Relaxed surfaces of PtLi2 (P6/mmm)

Miller indices refer to the conventional cell with roughly a = 4.2 Å, c = 2.6 Å. A slab's termination, or an adsorbate's site, needn't be the most stable one. Unless it was free, the lattice is the bulk crystal's, which may come from another functional.

A (10-10) slab (4 Li and 2 Pt atoms), relaxed in RPBE:
6
Lattice="2.7053 0 0 0 4.2498 0 0 0 20.354" pbc="T T F"
Li 1.353 0 7.163
Pt 0 2.125 8.323
Li 1.353 0 9.601
Li 1.353 2.125 10.753
Pt 0 0 12.031
Li 1.353 2.125 13.192

A (10-10) slab with CO added as an adsorbate (1 C, 8 Li, 1 O and 4 Pt atoms), relaxed in RPBE with the first 6 atoms held:
14
Lattice="2.7053 4.2498 0 -2.7053 4.2498 0 0 0 20.354" pbc="T T F"
Li -1.353 4.25 5.913
Li 1.353 4.25 5.913
Pt 0 2.125 7.073
Pt 0 6.375 7.073
Li -1.353 4.25 8.351
Li 1.353 4.25 8.351
Li -1.324 2.148 9.558
Li -1.345 6.37 9.714
Pt -2.69 4.252 10.753
Pt 0.144 4.401 11.005
C -1.4 4.933 12.088
Li -0.753 2.061 12.154
Li 1.719 3.086 12.726
O -1.655 5.627 13.132

A (10-10) slab with CO added as an adsorbate (1 C, 8 Li, 1 O and 4 Pt atoms), relaxed in RPBE with the first 6 atoms held:
14
Lattice="2.7053 4.2498 0 -2.7053 4.2498 0 0 0 20.354" pbc="T T F"
Li -1.353 4.25 5.913
Li 1.353 4.25 5.913
Pt 0 2.125 7.073
Pt 0 6.375 7.073
Li -1.353 4.25 8.351
Li 1.353 4.25 8.351
Li 1.353 2.145 9.462
Li 1.353 6.373 9.757
Pt -2.645 4.311 10.882
Pt -0.06 4.311 10.882
Li 1.353 2.152 11.979
C 1.353 4.888 12.137
Li -1.353 3.124 12.782
O 1.353 5.535 13.218

A (10-10) slab with CO added as an adsorbate (1 C, 8 Li, 1 O and 4 Pt atoms), relaxed in RPBE with the first 6 atoms held:
14
Lattice="2.7053 4.2498 0 -2.7053 4.2498 0 0 0 20.354" pbc="T T F"
Li -1.353 4.25 5.913
Li 1.353 4.25 5.913
Pt 0 2.125 7.073
Pt 0 6.375 7.073
Li -1.353 4.25 8.351
Li 1.353 4.25 8.351
Li -1.323 2.097 9.59
Li 1.323 2.097 9.59
Pt 0 4.26 10.663
Pt 0 8.469 10.882
Li -1.319 2.289 12.263
Li 1.319 2.289 12.263
C 0 0.121 12.812
O 0 1.186 13.456

A (10-10) slab (8 Li and 4 Pt atoms), relaxed in RPBE with the first 6 atoms held:
12
Lattice="2.7053 4.2498 0 -2.7053 4.2498 0 0 0 20.354" pbc="T T F"
Li -1.353 4.25 5.913
Li 1.353 4.25 5.913
Pt 0 2.125 7.073
Pt 0 6.375 7.073
Li -1.353 4.25 8.351
Li 1.353 4.25 8.351
Li 1.28 2.128 9.482
Li 1.278 6.379 9.481
Pt 2.684 4.246 10.75
Pt -0.021 4.258 10.777
Li -1.339 2.127 11.905
Li -1.336 6.381 11.902
